Relaxed structures: amorphous Zn66In34 oxide

A learned potential made each cell by melting and quenching, and DFT then relaxed it at 0 K.

A cell of the glass, with its volume free (In16O55Zn31), relaxed in r2SCAN+rVV10:
102
Lattice="10.8946 0 0 0 10.8946 0 0 0 10.8946" pbc="T T T"
Zn 4.098 2.889 0.333
In 6.915 4.51 0.379
In 9.447 7.383 0.42
O 1.986 9.456 0.406
O 3.144 6.675 0.536
O 7.885 8.83 0.497
Zn 6.887 1.125 0.594
O 0.249 5.969 0.777
O 5.887 2.738 1.043
Zn 0.18 10.264 1.085
O 8.659 1.423 1.226
O 8.332 5.904 1.385
In 3.91 10.234 1.42
O 3.363 1.366 1.529
O 2.786 4.054 1.541
Zn 9.824 4.626 1.564
In 1.507 7.566 1.557
O 10.57 8.523 1.791
O 5.902 0.02 1.913
In 1.526 2.413 2.076
O 5.83 5.222 2.092
Zn 7.218 9.494 2.268
In 3.871 5.657 2.438
O 0.452 0.542 2.589
Zn 5.19 1.738 2.614
O 10.588 3.361 2.706
O 6.024 8.016 2.793
Zn 9.258 0.83 2.885
In 7.231 6.323 3.183
O 2.295 6.759 3.209
O 3.38 9.717 3.328
O 8.65 9.97 3.518
Zn 9.916 8.494 3.667
O 9.102 6.793 3.983
O 1.906 2.321 4.142
In 1.771 10.833 4.228
O 5.202 2.155 4.435
In 5.01 8.746 4.441
O 4.195 5.164 4.524
O 8.555 1.739 4.619
O 0.678 9.011 4.642
In 10.54 2.665 4.656
In 3.524 3.297 4.9
O 7.401 4.731 4.904
Zn 1.854 7.413 4.919
Zn 6.967 2.817 5.109
Zn 8.124 10.734 5.285
O 6.261 10.208 5.372
Zn 5.773 5.606 5.58
O 0.298 0.97 5.735
O 6.325 7.442 5.711
In 9.133 5.736 5.769
O 3.524 8.119 5.769
O 3.114 0.268 5.863
Zn 5.068 0.648 6.106
O 10.441 4.119 6.089
Zn 10.623 9.295 6.309
O 1.795 6.104 6.397
O 10.115 7.393 6.704
Zn 1.902 1.353 6.881
O 6.032 2.195 6.941
O 2.802 3.124 6.898
Zn 3.66 6.543 6.9
O 9.101 10.295 6.943
Zn 1.249 4.34 7.004
Zn 6.339 8.911 7.023
Zn 3.076 9.524 7.062
Zn 10.057 1.037 7.36
O 4.99 5.22 7.371
O 1.283 9.105 7.663
O 4.823 10.008 7.678
O 8.437 5.637 7.843
In 0.863 7.016 8.103
Zn 8.819 7.632 8.12
In 4.567 3.241 8.199
Zn 7.306 2.136 8.449
Zn 6.646 5.448 8.396
O 0.953 0.903 8.493
O 9.246 2.37 8.462
O 2.983 7.109 8.734
O 7.317 8.616 8.685
Zn 9.568 4.364 8.795
O 0.579 4.963 8.805
Zn 0.443 9.92 9.148
O 6.407 3.673 9.305
Zn 5.159 10.865 9.325
O 4.007 1.56 9.496
O 10.316 7.928 9.485
O 7.011 0.579 9.63
Zn 2.145 1.595 9.781
O 3.458 4.183 9.784
Zn 8.298 10.008 9.767
Zn 4.202 5.977 9.872
O 6.078 6.255 10.124
Zn 3.145 8.409 10.084
O 10.082 10.717 10.336
Zn 6.324 8.135 10.432
In 9.802 1.976 10.514
O 4.764 9.342 10.593
O 9.021 3.963 10.688
In 1.628 4.75 10.687
O 0.918 2.613 10.886

A cell of the glass, with its volume free (In16O55Zn31), relaxed in r2SCAN+rVV10:
102
Lattice="10.8752 0 0 0 10.8752 0 0 0 10.8752" pbc="T T T"
Zn 3.328 0.644 0.143
O 9.35 0.08 0.373
O 0.559 8.289 0.405
In 3.348 4.824 0.631
Zn 6.681 8.395 0.634
In 6.78 4.581 0.99
Zn 6.235 1.114 1.117
Zn 9.454 1.959 1.136
Zn 1.616 2.4 1.112
In 9.627 7.216 1.074
O 1.503 0.471 1.164
O 3.128 6.934 1.154
O 7.562 2.637 1.339
O 10.839 3.318 1.417
O 3.865 10.069 1.386
O 8.235 5.807 1.737
O 6.857 10.202 1.66
O 2.612 3.703 2.231
Zn 8.743 10.174 2.173
O 0.118 6.11 2.425
Zn 1.679 7.317 2.387
O 5.899 7.894 2.359
O 5.291 4.623 2.496
Zn 4.626 6.509 2.555
Zn 5.351 9.879 2.838
O 9.329 0.964 2.927
O 5.466 1.528 2.858
Zn 0.794 4.291 2.901
O 9.023 8.386 2.861
In 2.426 10.562 2.98
Zn 4.033 2.784 3.321
In 7.461 2.008 3.566
In 9.142 5.412 3.566
O 1.354 8.854 3.577
O 3.175 6.742 3.811
Zn 7.242 7.838 3.759
O 2.748 1.382 4.212
O 8.94 3.458 4.17
O 4.05 9.822 4.242
Zn 5.965 4.646 4.322
Zn 10.434 8.363 4.288
O 7.276 5.968 4.5
Zn 9.9 0.765 4.744
O 1.048 4.2 4.815
O 4.152 4.078 4.905
Zn 2.685 5.263 4.894
O 7.798 0.559 5.096
O 9.938 6.649 5.12
In 2.92 8.263 5.194
Zn 1.673 2.421 5.527
O 6.56 3.055 5.452
O 10.185 9.795 5.566
O 7.231 8.376 5.66
Zn 3.677 0.312 5.77
O 0.017 1.67 6.039
Zn 8.495 3.34 6.063
Zn 8.36 9.854 6.108
Zn 8.098 6.592 6.182
In 0.179 5.365 6.436
O 1.983 6.45 6.385
O 2.192 9.849 6.413
Zn 6.773 1.159 6.622
In 4.839 3.377 6.715
O 4.282 7.981 6.884
O 3.07 2.217 7.001
O 9.072 4.945 7.019
O 5.262 10.724 6.968
Zn 0.357 9.614 7.184
O 8.439 1.981 7.504
In 6.103 8.708 7.505
Zn 3.39 6.497 7.742
O 0.676 3.797 7.895
In 10.491 1.89 8.046
O 7.302 6.825 8.047
Zn 3.087 9.375 8.003
O 4.222 4.84 8.148
O 10.64 7.886 8.083
O 7.903 9.741 8.103
O 5.799 2.307 8.158
O 0.393 0.02 8.712
In 2.563 3.477 8.699
Zn 8.835 8.067 8.716
Zn 5.054 0.639 8.791
Zn 8.694 5.389 8.834
O 2.703 7.765 9.137
Zn 5.878 5.967 9.186
In 7.58 2.497 9.357
O 3.661 10.378 9.516
In 0.888 6.948 9.616
O 7.299 4.493 9.767
O 5.643 8.155 9.799
O 9.696 2.61 9.91
Zn 7.988 10.308 10.015
O 6.565 0.778 10.124
O 1.747 4.978 10.133
O 9.993 5.932 10.164
O 3.053 2.517 10.535
Zn 10.738 4.169 10.518
O 8.421 8.371 10.628
In 0.301 10.257 10.662
In 3.846 8.477 10.791
O 5.143 5.48 10.864

A cell of the glass, with its volume free (In16O55Zn31), relaxed in r2SCAN+rVV10:
102
Lattice="10.8668 0 0 0 10.8668 0 0 0 10.8668" pbc="T T T"
Zn 3.65 3.062 0
In 9.385 10.492 0.186
O 6.027 7.283 0.425
Zn 0.851 1.805 0.535
Zn 10.731 7.364 0.488
O 2.323 0.535 0.821
Zn 8.842 2.496 0.824
O 6.374 4.212 0.767
Zn 4.974 5.67 0.774
Zn 4.534 8.61 0.965
O 10.828 9.15 1.186
In 8.03 5.308 1.29
O 2.741 8.082 1.304
O 10.09 1.138 1.472
O 0.812 5.95 1.67
Zn 1.785 9.715 1.677
O 5.765 1.004 1.874
O 3.882 2.877 1.947
Zn 7.053 8.13 1.948
Zn 3.786 0.903 2.116
O 8.238 9.683 2.129
Zn 5.817 2.948 2.209
O 9.046 3.795 2.267
O 1.043 2.888 2.437
O 4.382 5.877 2.595
O 5.442 8.986 2.645
In 2.486 6.693 2.821
O 7.596 6.541 2.886
Zn 9.988 9.396 2.998
In 0.04 4.6 3.099
Zn 10.855 1.461 3.201
Zn 2.713 3.432 3.305
O 2.907 10.477 3.254
In 6.733 10.677 3.259
O 6.434 3.862 3.735
In 5.844 5.835 4.04
O 1.943 5.015 4.207
O 10.39 7.926 4.157
Zn 4.126 9.186 4.153
O 10.856 10.696 4.269
O 7.697 1.208 4.54
In 8.287 3.427 4.472
Zn 8.766 6.97 4.459
O 2.837 7.759 4.619
O 10.185 2.549 4.725
O 9.69 5.225 4.673
Zn 2.137 0.419 4.818
O 2.561 2.324 5.022
O 5.681 10.058 4.998
O 6.995 7.08 5.398
In 0.9 8.544 5.571
In 9.361 0.552 5.712
O 4.76 5.214 5.732
Zn 4.08 3.354 5.928
In 2.858 6.044 6.012
In 0.871 2.989 6.068
Zn 6.407 0.578 6.226
Zn 6.57 8.848 6.243
O 8.42 9.576 6.202
O 2.19 10.045 6.221
O 7.92 4.262 6.361
O 5.287 2.125 6.647
Zn 10.221 5.483 6.566
O 0.969 6.634 6.619
O 0.059 1.224 6.981
In 6.961 5.923 7.183
O 8.072 1.472 7.332
Zn 6.839 3.033 7.288
O 2.785 4.13 7.285
O 0.161 8.927 7.632
O 5.427 10.397 7.673
O 10.809 3.847 7.78
O 8.997 6.449 7.805
O 3.538 6.951 7.92
In 9.052 8.574 7.886
O 6.494 7.786 8.128
In 1.231 10.686 8.055
Zn 4.542 1.201 8.196
O 6.021 4.553 8.482
Zn 1.545 7.523 8.471
In 4.535 8.751 8.52
O 2.653 1.299 8.633
In 9.586 2.108 8.617
Zn 4.152 5.184 8.559
Zn 1.834 3.142 8.65
O 2.509 9.238 9.091
Zn 9.759 5.381 9.357
O 10.753 0.707 9.69
O 0.591 6.403 9.76
O 8.509 9.173 9.753
O 5.108 2.106 9.926
Zn 6.701 3.342 9.918
O 8.818 3.677 9.916
Zn 7.345 7.685 10.001
Zn 3.138 10.792 10.121
O 3.634 5.052 10.435
O 4.896 9.906 10.422
O 1.643 3.315 10.512
O 7.894 1.198 10.595
Zn 6.108 0.532 10.77
O 8.91 6.568 10.838
Zn 1.713 5.249 10.863

A cell of the glass, with its volume free (In16O55Zn31), relaxed in r2SCAN+rVV10:
102
Lattice="10.9503 0 0 0 10.9503 0 0 0 10.9503" pbc="T T T"
In 8.697 9.498 0.001
Zn 1.015 8.853 0.066
In 6.681 4.823 0.18
O 4.43 0.963 0.627
O 7.295 2.743 0.604
Zn 3.801 8.128 0.588
Zn 9.774 6.761 0.73
In 3.097 2.67 0.918
O 7.251 10.912 0.859
O 4.885 3.91 0.952
Zn 1.855 5.483 0.981
O 5.643 8.688 1.031
Zn 0.482 0.794 1.116
Zn 8.615 1.307 1.132
Zn 9.8 3.855 1.198
O 0.047 5.477 1.56
O 3.145 6.736 1.708
O 8.906 8.296 1.732
O 6.455 5.956 1.912
O 0.657 9.792 1.853
O 10.113 1.98 2.041
Zn 6.027 2.708 2.114
In 5.282 10.507 2.115
O 1.999 1.528 2.498
O 2.671 4.113 2.479
In 7.016 7.866 2.504
In 4.456 5.264 2.631
O 3.492 9.548 2.592
Zn 2.1 10.685 3.149
O 9.171 4.147 3.243
O 5.767 1.233 3.268
In 10.576 8.683 3.291
Zn 2.995 7.883 3.353
Zn 7.569 5.078 3.543
Zn 10.813 5.312 3.547
O 5.894 4.022 3.666
O 6.256 9.375 3.68
Zn 9.589 2.332 3.911
O 9.858 6.879 3.882
In 1.958 2.944 4.075
O 3.97 6.457 4.427
O 7.218 6.792 4.428
O 1.411 7.987 4.443
O 9.295 9.54 4.763
In 7.344 10.609 4.837
O 1.199 4.81 4.902
O 8.073 1.616 4.95
In 5.784 2.444 5.023
O 0.191 2.352 5.139
O 1.967 10.865 5.163
Zn 5.535 6.906 5.35
Zn 8.862 7.48 5.351
O 3.581 2.514 5.465
Zn 3.694 0.376 5.905
In 2.36 6.278 5.917
O 5.573 0.53 6.029
Zn 1.657 9.114 6.029
O 6.727 3.548 6.53
Zn 0.114 4.22 6.55
In 0.845 1.076 6.706
Zn 8.512 2.354 6.719
Zn 9.555 10.024 6.723
O 7.62 9.809 6.838
O 3.04 8.041 6.895
Zn 7.667 5.311 7.054
O 6.245 6.724 7.076
O 9.029 7.014 7.224
O 9.839 0.949 7.394
O 9.25 4.099 7.359
O 0.837 5.879 7.424
O 0.247 9.299 7.368
In 3.308 2.951 7.537
O 3.537 5.059 7.56
Zn 6.387 0.043 7.738
O 2.738 0.711 7.66
O 1.21 2.985 7.745
Zn 7.459 8.088 7.761
Zn 6.197 3.109 8.312
Zn 5.072 5.952 8.438
In 10.806 7.485 8.381
O 7.442 1.534 8.698
Zn 2.985 8.101 8.79
Zn 2.107 5.405 8.955
O 4.596 2.338 9.07
O 6.673 4.837 9.058
Zn 9.404 1.33 9.261
Zn 9.086 4.427 9.254
O 5.307 10.519 9.258
O 7.586 8.521 9.572
In 3.334 0.339 9.674
Zn 0.893 2.896 9.696
O 4.542 7.282 9.711
O 1.559 7.078 9.761
Zn 5.779 8.757 10.009
O 10.005 2.996 10.171
O 10.271 8.176 10.341
O 2.742 9.395 10.34
In 6.179 1.228 10.429
O 2.166 4.19 10.483
O 1.776 1.42 10.638
O 9.87 0.238 10.769
O 8.747 5.28 10.947

A cell of the glass, with its volume free (In16O55Zn31), relaxed in r2SCAN+rVV10:
102
Lattice="10.9264 0 0 0 10.9264 0 0 0 10.9264" pbc="T T T"
O 8.063 4.109 0.065
O 10.889 3.472 0.336
O 9.548 9.787 0.326
Zn 4.455 6.5 0.46
Zn 5.435 1.309 0.643
Zn 0.219 0.008 0.706
O 2.892 5.427 0.865
Zn 7.881 10.674 0.874
O 9.056 6.581 0.99
O 2.002 10.418 0.962
In 9.034 2.47 1.1
In 5.266 9.232 1.12
O 2.942 2.544 1.478
Zn 10.024 8.228 1.5
Zn 2.594 8.561 1.592
O 7.224 1.477 1.715
Zn 1.031 2.815 1.915
In 7.65 5.206 1.9
O 4.734 0.189 2.034
O 0.929 7.613 1.959
O 10.569 1.295 2.071
O 5.628 4.859 2.08
O 4.432 7.578 2.206
O 7.022 9.499 2.222
Zn 2.856 0.524 2.433
In 1.905 5.816 2.768
In 4.307 3.373 2.941
O 8.742 3.698 2.885
Zn 6.195 0.421 3.343
O 9.872 9.328 3.279
O 0.816 4.082 3.37
O 2.677 9.65 3.421
O 7.616 6.577 3.53
Zn 9.853 0.454 3.748
In 5.302 6.337 3.67
O 3.012 1.849 3.936
Zn 7.681 2.466 3.935
In 7.806 8.646 3.879
O 3.561 5.08 3.952
In 0.877 8.783 4.004
O 5.743 2.456 4.206
Zn 9.999 4.007 4.348
O 7.972 0.543 4.392
O 1.516 6.934 4.54
Zn 4.111 9.302 4.615
O 5.686 8.104 4.77
O 10.543 1.995 4.926
O 5.297 10.83 5.138
In 1.562 2.605 5.163
Zn 4.193 1.431 5.437
O 5.92 5.171 5.378
Zn 7.744 5.929 5.366
O 9.72 5.455 5.695
O 0.646 9.97 5.724
O 8.258 3.223 5.813
O 8.259 9.057 5.817
Zn 0.667 5.974 5.879
Zn 3.777 5.001 5.987
O 1.842 4.371 6.161
In 6.287 3.314 6.335
In 7.051 10.882 6.341
O 3.373 8.779 6.439
Zn 9.901 9.802 6.445
O 2.463 1.308 6.669
Zn 9.658 2.111 6.67
O 4.288 3.166 6.677
Zn 5.197 7.979 6.665
In 2.138 10.267 7.198
O 8.966 0.443 7.298
O 7.529 6.464 7.284
O 4.296 6.325 7.456
Zn 7.92 8.247 7.636
In 9.003 4.9 7.669
O 6.282 9.276 7.674
O 6.15 1.369 7.817
O 1.077 6.308 7.81
Zn 2.716 7.418 7.815
O 10.44 3.372 8.035
Zn 1.357 4.407 8.032
O 7.014 4.156 8.215
O 9.591 8.897 8.294
In 3.77 2.039 8.366
Zn 5.922 5.842 8.403
O 1.591 8.83 8.717
O 3.587 0.008 8.823
Zn 0 7.602 8.757
Zn 5.464 10.465 8.901
O 2.272 3.258 9.262
O 9.58 6.159 9.308
In 9.515 10.743 9.261
Zn 0.416 2.458 9.618
In 6.986 2.626 9.561
O 0.474 0.57 9.67
Zn 2.528 9.886 10.103
O 8.549 1.418 10.19
O 4.95 2.612 10.212
O 6.067 6.573 10.218
Zn 7.921 6.614 10.278
O 6.224 10.543 10.641
O 3.746 8.466 10.814
Zn 3.191 3.753 10.91
Zn 10.008 5.095 10.882

A cell of the glass, with its volume free (In16O55Zn31), relaxed in r2SCAN+rVV10:
102
Lattice="10.8534 0 0 0 10.8534 0 0 0 10.8534" pbc="T T T"
Zn 3.611 10.803 0.003
O 3.507 5.056 0.112
In 0.643 1.497 0.178
O 1.246 6.587 0.325
O 5.362 0.666 0.542
O 0.884 3.452 0.682
O 8.324 0.252 0.826
O 9.573 7.794 0.967
O 8.778 3.854 1.114
Zn 7.032 4.591 1.159
O 5.363 3.585 1.317
O 2.506 0.384 1.602
O 6.362 8.738 1.591
In 9.954 9.874 1.734
Zn 6.719 10.575 1.765
Zn 3.582 4.318 1.927
In 8.689 2.039 1.994
Zn 0.406 7.035 1.969
O 3.447 7.744 1.971
Zn 5.285 1.873 2.135
Zn 8.04 7.599 2.092
O 10.546 1.074 2.207
O 6.928 6.109 2.204
Zn 0.169 4.062 2.36
In 2.499 9.468 2.683
In 5.241 7.091 2.763
O 0.586 8.779 2.791
Zn 2.332 1.757 2.933
O 7.014 1.291 2.989
O 2.046 3.706 3.081
O 8.711 9.02 3.372
O 4.242 5.328 3.533
O 0.306 5.855 3.547
O 9.678 3.279 3.609
O 4.18 2.02 3.699
Zn 10.464 1.585 4.291
In 2.267 5.511 4.336
O 1.362 0.848 4.436
Zn 9.996 7.803 4.43
Zn 7.233 9.457 4.517
O 3.438 9.747 4.5
O 5.953 7.885 4.555
Zn 4.708 3.738 4.681
Zn 7.253 1.609 4.938
Zn 4.417 0.582 4.989
O 8.673 6.452 5.089
In 9.687 4.64 5.164
O 6.187 10.838 5.396
O 9.042 1.001 5.504
Zn 2.033 2.4 5.518
O 6.223 3.071 5.586
Zn 4.271 8.359 5.556
O 0.268 8.823 5.647
O 2.906 6.946 5.74
Zn 1.867 10.264 5.713
O 2.987 4.161 5.867
O 0.199 2.958 6.097
Zn 9.763 10.114 6.123
In 6.981 7.054 6.247
O 3.149 1.095 6.394
O 8.07 9.092 6.431
O 0.187 5.72 6.558
O 8.681 3.925 7.061
In 1.275 7.488 7.085
Zn 1.283 4.269 7.168
O 5.708 5.513 7.23
Zn 3.782 5.694 7.173
O 5.373 8.477 7.164
In 9.611 1.979 7.448
O 2.312 9.343 7.412
In 6.542 10.337 7.431
In 6.632 3.527 7.572
Zn 9.471 5.604 7.833
O 10.253 10.832 7.905
O 8.024 6.833 8.123
O 7.403 1.442 8.152
Zn 8.909 8.587 8.238
In 3.362 1.74 8.296
O 2.497 6.306 8.532
Zn 4.032 9.041 8.462
O 2.032 3.357 8.6
O 4.84 0.034 8.661
O 10.74 8.114 8.651
O 5.044 2.825 8.855
In 1.071 9.922 9.04
Zn 6.407 6.226 9.056
O 7.615 9.66 9.273
O 10.303 5.221 9.52
O 9.806 2.11 9.613
O 2.175 0.828 9.72
Zn 6.094 1.248 9.68
Zn 8.971 0.246 9.777
O 7.008 4.483 9.767
O 5.245 7.437 9.942
In 1.535 4.764 10.04
Zn 9.039 3.845 10.072
O 2.896 9.119 10.112
Zn 10.387 7.06 10.243
Zn 5.012 4.059 10.289
Zn 6.477 8.77 10.519
In 3.262 7.171 10.719
O 10.734 10.391 10.683
